Relaxed surfaces of Sr2TaN3 (C2/c)

Miller indices refer to the conventional cell with roughly a = 6.0 Å, b = 11.2 Å, c = 12.6 Å, beta = 87.5°. A slab's termination, or an adsorbate's site, needn't be the most stable one. Unless it was free, the lattice is the bulk crystal's, which may come from another functional.

A (010) slab (24 N, 16 Sr and 8 Ta atoms), relaxed in RPBE:
48
Lattice="6.1405 0 0 0.4025 12.7965 0 0 0 25.6879" pbc="T T F"
Sr 4.781 1.696 7.83
Sr 1.56 4.702 7.83
N 1.09 1.597 8.165
N 5.252 4.802 8.165
Sr 4.676 7.298 8.689
Sr 2.068 11.897 8.689
N 2.034 6.831 8.967
N 4.71 12.363 8.967
N 0.302 9.597 9.151
Ta 1.735 8.471 9.941
N 3.372 9.597 9.877
Ta 5.009 10.723 9.941
Ta 1.516 2.097 9.982
N 3.171 3.199 9.987
Ta 4.826 4.301 9.982
N 0.101 3.199 10.872
N 1.754 0.518 11.052
N 4.587 5.88 11.052
Sr 4.512 0.956 11.344
Sr 1.829 5.442 11.344
N 1.369 8.027 11.805
N 5.375 11.168 11.805
Sr 4.905 8.209 12.233
Sr 1.839 10.985 12.233
Sr 1.633 1.811 13.454
Sr 4.708 4.587 13.454
N 4.238 1.628 13.883
N 2.104 4.77 13.883
Sr 1.643 7.354 14.343
Sr 5.101 11.84 14.343
N 5.026 6.917 14.635
N 1.718 12.278 14.635
N 3.372 9.597 14.816
Ta 4.604 2.073 15.747
Ta 1.738 4.325 15.747
Ta 4.787 8.495 15.706
N 0.302 9.597 15.701
Ta 1.957 10.699 15.706
N 0.101 3.199 15.811
N 3.171 3.199 16.537
N 4.903 0.433 16.721
N 1.438 5.965 16.721
Sr 1.404 0.9 16.999
Sr 4.937 5.498 16.999
N 4.362 7.995 17.523
N 2.383 11.2 17.523
Sr 1.912 8.095 17.858
Sr 4.832 11.1 17.858

A (010) slab with H added as an adsorbate (1 H, 24 N, 16 Sr and 8 Ta atoms, net moment 0.1 μB), relaxed in RPBE with the first 30 atoms held:
49
Lattice="6.1405 0 0 0.4025 12.7965 0 0 0 25.6879" pbc="T T F"
Sr 4.781 1.696 6.58
Sr 1.56 4.702 6.58
N 1.09 1.597 6.915
N 5.252 4.802 6.915
Sr 4.676 7.298 7.439
Sr 2.068 11.897 7.439
N 2.034 6.831 7.717
N 4.71 12.363 7.717
N 0.302 9.597 7.901
N 3.372 9.597 8.627
Ta 1.516 2.097 8.732
N 3.171 3.199 8.737
Ta 4.826 4.301 8.732
Ta 1.735 8.471 8.691
Ta 5.009 10.723 8.691
N 0.101 3.199 9.622
N 1.754 0.518 9.802
N 4.587 5.88 9.802
Sr 4.512 0.956 10.094
Sr 1.829 5.442 10.094
N 1.369 8.027 10.555
N 5.375 11.168 10.555
Sr 4.905 8.209 10.983
Sr 1.839 10.985 10.983
Sr 1.633 1.811 12.204
Sr 4.708 4.587 12.204
N 4.238 1.628 12.633
N 2.104 4.77 12.633
Sr 1.643 7.354 13.093
Sr 5.101 11.84 13.093
N 5.005 6.925 13.417
N 3.422 9.675 13.403
N 1.644 12.322 13.451
Ta 4.782 8.563 14.383
N 0.354 9.553 14.355
Ta 1.988 10.675 14.389
Ta 4.447 2.166 14.459
N 5.808 3.602 14.531
Ta 1.558 4.342 14.452
N 2.759 2.882 15.109
N 1.806 5.948 15.467
N 4.883 0.525 15.598
Sr 4.514 5.626 15.751
Sr 1.374 0.753 15.869
N 4.334 8.19 16.23
N 2.413 11.107 16.215
H 4.583 0.835 16.546
Sr 1.855 8.16 16.675
Sr 4.723 10.773 16.844

A (010) slab (24 N, 16 Sr and 8 Ta atoms), relaxed in RPBE with the first 30 atoms held:
48
Lattice="6.1405 0 0 0.4025 12.7965 0 0 0 25.6879" pbc="T T F"
Sr 4.781 1.696 6.58
Sr 1.56 4.702 6.58
N 1.09 1.597 6.915
N 5.252 4.802 6.915
Sr 4.676 7.298 7.439
Sr 2.068 11.897 7.439
N 2.034 6.831 7.717
N 4.71 12.363 7.717
N 0.302 9.597 7.901
N 3.372 9.597 8.627
Ta 1.516 2.097 8.732
N 3.171 3.199 8.737
Ta 4.826 4.301 8.732
Ta 1.735 8.471 8.691
Ta 5.009 10.723 8.691
N 0.101 3.199 9.622
N 1.754 0.518 9.802
N 4.587 5.88 9.802
Sr 4.512 0.956 10.094
Sr 1.829 5.442 10.094
N 1.369 8.027 10.555
N 5.375 11.168 10.555
Sr 4.905 8.209 10.983
Sr 1.839 10.985 10.983
Sr 1.633 1.811 12.204
Sr 4.708 4.587 12.204
N 4.238 1.628 12.633
N 2.104 4.77 12.633
Sr 1.643 7.354 13.093
Sr 5.101 11.84 13.093
N 5.025 6.923 13.422
N 1.691 12.284 13.378
N 3.424 9.652 13.541
N 0.36 9.561 14.395
Ta 1.974 10.708 14.432
Ta 4.467 2.103 14.498
Ta 1.585 4.34 14.474
Ta 4.812 8.53 14.453
N 5.887 3.517 14.586
N 2.79 2.935 15.164
N 4.887 0.482 15.473
N 1.811 5.972 15.481
Sr 4.535 5.55 15.732
Sr 1.295 0.868 15.786
N 4.393 8.11 16.295
N 2.352 11.184 16.27
Sr 1.9 8.166 16.604
Sr 4.786 11.126 16.619
